Relaxed structures from a DFT study of a Ga dangling bond (backed by two As and one O) near the interface of Al2O3 on Ga-terminated GaAs(001)

They can include metastable forms and reference structures, such as a clean host or a free molecule. Learned potentials proposed many of the starting structures, and made any amorphous part.

A reaction's end (Al56As48Ga56H4O95), relaxed in HSE06:
259
Lattice="11.3358 0 0 0 11.3358 0 -0.0466 0.1965 31.2178" pbc="T T T"
Ga 8.668 8.7 0.147
Ga 8.162 2.75 0.248
O 1.736 4.091 0.232
Ga 2.568 8.826 0.221
Ga 5.799 5.505 0.312
Ga 0.132 11.259 0.307
Ga 5.262 0.475 0.479
Ga 2.86 2.909 0.97
As 9.812 4.297 1.375
As 1.254 7.156 1.463
As 7.066 7.271 1.475
As 4.099 10.058 1.697
As 9.893 10.06 1.731
As 1.334 1.339 1.911
As 6.961 1.467 1.866
As 4.369 4.449 1.946
Ga 8.459 5.746 2.906
Ga 11.217 2.973 2.982
Ga 2.69 5.85 3.025
Ga 11.293 8.536 3.044
Ga 5.609 8.609 2.991
Ga 8.447 0.048 3.186
Ga 5.699 2.972 3.325
Ga 2.784 11.351 3.291
As 1.327 4.355 4.439
As 9.846 7.128 4.437
As 9.844 1.568 4.496
As 4.161 7.232 4.451
As 6.996 9.962 4.521
As 4.202 1.513 4.606
As 7.135 4.441 4.56
As 1.319 9.927 4.576
Ga 11.257 0.106 5.902
Ga 2.734 2.953 5.928
Ga 5.589 5.81 5.884
Ga 11.268 5.754 5.896
Ga 8.441 8.54 5.901
Ga 5.624 0.081 5.976
Ga 8.474 2.958 5.966
Ga 2.784 8.581 5.969
As 1.336 1.507 7.344
As 4.188 4.373 7.31
As 1.348 7.161 7.347
As 9.849 10.003 7.306
As 7.041 1.529 7.355
As 9.882 4.357 7.371
As 7.005 7.177 7.352
As 4.19 10.011 7.375
Ga 8.459 0.088 8.742
Ga 5.594 2.949 8.747
Ga 2.763 0.095 8.774
Ga 11.266 2.918 8.778
Ga 2.783 5.768 8.755
Ga 8.427 5.753 8.767
Ga 5.609 8.602 8.786
Ga 11.275 8.611 8.752
As 1.365 4.344 10.145
As 4.193 1.52 10.164
As 9.851 1.488 10.196
As 7.011 4.341 10.2
As 4.176 7.194 10.195
As 9.839 7.196 10.159
As 1.354 10.011 10.209
As 7.047 10.03 10.165
Ga 11.289 5.779 11.532
Ga 5.635 0.108 11.57
Ga 11.283 0.102 11.636
Ga 2.753 2.926 11.561
Ga 8.4 2.874 11.615
Ga 5.607 5.795 11.608
Ga 8.436 8.611 11.598
Ga 2.769 8.594 11.657
As 9.888 4.327 12.91
As 4.149 4.353 12.95
As 1.377 1.54 13.033
As 1.321 7.137 13.036
As 6.988 7.258 13.034
As 4.252 10.047 13.002
As 9.875 9.983 13.039
As 6.986 1.475 13.092
Ga 8.475 5.758 14.248
Ga 2.877 0.152 14.405
Ga 5.473 2.946 14.41
Ga 11.283 2.999 14.414
Ga 2.782 5.724 14.433
Ga 11.3 8.593 14.491
Ga 8.432 11.332 14.473
Ga 5.553 8.642 14.556
As 6.978 4.444 15.598
As 9.883 1.503 15.77
As 9.829 7.055 15.82
As 1.572 9.973 15.771
As 1.348 4.343 15.941
As 3.999 7.252 15.854
As 4.087 1.62 15.968
As 7.089 9.973 16.059
Ga 8.248 2.889 16.89
Ga 0.214 0.198 16.967
Ga 5.628 5.916 17.01
Ga 5.823 0.4 17.227
Ga 0.152 5.995 17.327
Ga 8.217 8.064 17.337
Ga 2.318 2.746 17.595
Ga 2.645 8.601 17.681
O 7.073 1.731 17.88
O 6.671 7.227 17.946
O 0.907 7.693 17.904
H 4.979 4.964 18.061
O 1.266 1.249 18.184
H 5.222 3.142 18.244
H 4.692 2.62 18.336
O 11.166 10.419 18.426
O 8.716 3.685 18.461
O 4.303 8.4 18.651
O 4.801 11.25 18.704
Al 11.11 8.715 18.812
O 11.247 5.09 18.921
O 9.432 8.03 18.853
O 2.78 3.89 19.015
O 2.318 9.998 19.211
Al 7.563 2.426 19.503
Al 5.818 7.628 19.547
Al 1.112 11.301 19.552
Al 10.024 3.884 19.69
Al 4.013 9.752 19.8
Al 5.209 0.787 20.14
O 6.399 3.775 20.088
Al 4.361 4.007 20.095
Al 1.372 4.759 20.12
O 4.941 6.07 20.248
O 6.92 0.758 20.332
O 9.138 2.309 20.324
O 1.887 6.596 20.29
O 0.33 3.179 20.354
O 7.351 6.915 20.388
O 6.065 9.311 20.451
Al 8.887 7.695 20.572
O -0.018 8.598 20.587
O 4.347 2.224 20.74
Al 7.219 5.208 20.808
O 10.897 11.279 20.778
O 9.038 4.923 20.862
O 1.85 0.893 20.997
Al 3.473 6.692 21.045
O 8.737 9.372 21.107
O 3.826 8.447 21.17
Al 7.332 10.502 21.212
O 4.268 11.013 21.196
O 3.089 4.653 21.281
Al 9.741 1.123 21.361
Al 0.578 7.076 21.41
O 0.301 5.301 21.646
Al 10.403 9.798 21.591
Al 0.894 2.216 21.667
Al 3.371 1.18 21.843
O 9.889 7.147 22.046
O 8.569 0.24 22.232
Al 5.021 9.271 22.25
Al 9.987 5.272 22.388
O 6.759 5.211 22.528
O 10.77 1.845 22.623
O 2.166 2.734 22.817
O 6.472 10.328 22.847
O 3.547 6.551 22.917
Al 2.989 4.479 23.035
O 1.055 7.687 23.015
O 6.039 7.875 23.039
O 6.677 2.111 23.27
O 9.022 3.858 23.313
Al 5.392 6.187 23.326
O 10.75 9.686 23.325
O 3.986 0.847 23.471
Al 7.231 3.799 23.508
O 4.635 4.375 23.624
O 3.725 9.403 23.609
Al 7.661 0.348 23.759
Al 10.653 7.626 23.822
Al 2.651 7.918 23.79
Al 9.839 2.461 23.999
O 10.633 5.831 24.019
Al 7.135 8.865 24.091
O 1.491 0.681 24.275
Al 5.338 1.619 24.28
Al 0.38 10.663 24.473
Al 3.081 10.89 24.464
Al 1.536 2.566 24.608
O 2.026 4.436 24.551
O 8.244 10.191 24.572
O 8.774 7.814 24.683
O 8.763 1.395 24.839
O 11.158 3.086 24.953
O 1.763 9.689 25.015
O 5.307 6.285 25.079
O 6.424 0.497 25.212
O 6.821 4.213 25.156
Al 5.014 4.457 25.41
Al 10.871 4.806 25.387
O 4.681 2.648 25.518
O 2.321 7.182 25.465
Al 9.482 9.382 25.5
O 11.021 8.174 25.565
O 6.115 8.956 25.626
O 10.608 10.776 25.822
O 3.99 11.393 25.94
Al 2.243 5.459 26.005
Al 1.333 8.462 26.226
O 9.395 5.132 26.322
Al 5.859 7.333 26.341
Al 7.792 1.151 26.415
O 2.026 2.297 26.368
Al 5.651 10.524 26.372
Al 8.965 7.099 26.495
Al 3.703 1.728 26.598
O 3.752 4.871 26.635
Al 7.61 4.571 26.711
O 0.625 5.231 26.724
O 7.345 6.505 26.818
O 7.92 2.78 27.034
O 8.88 8.909 27.094
O 4.613 7.239 27.58
Al 10.534 11.083 27.551
O 6.681 11.494 27.608
O 2.086 9.017 27.746
O 9.073 0.684 27.795
Al 0.859 2.296 27.766
O 6.043 4.532 27.78
O 4.832 9.84 27.847
O 0.693 0.554 28.016
O 10.673 3.161 27.982
O 9.951 6.915 27.984
Al 10.404 5.173 28.079
O 4.349 1.68 28.213
Al 4.503 5.542 28.249
Al 9.012 2.656 28.418
Al 3.744 8.542 28.383
O 11.011 9.697 28.504
O 8.618 4.516 28.722
Al 9.662 8.544 28.754
Al 4.832 11.319 28.763
Al 1.424 10.354 28.907
O 1.859 2.835 29.109
O 3.029 5.378 29.1
Al 7.694 11.458 29.208
Al 6.944 4.862 29.269
O 3.022 11.293 29.276
Al 3.132 1.716 29.523
O 0.096 5.342 29.568
O 5.679 6.03 29.719
O 8.424 9.847 29.705
Al 1.712 4.575 29.777
O 8.292 1.852 29.868
O 3.506 8.482 30.057
O 6.009 11.456 30.076
H 10.771 0.97 30.393
O 9.782 7.724 30.456
O 1.177 10.153 30.692
O 6.911 4.234 30.905
O 3.93 1.968 31.047
Ga 10.858 6.258 31.122
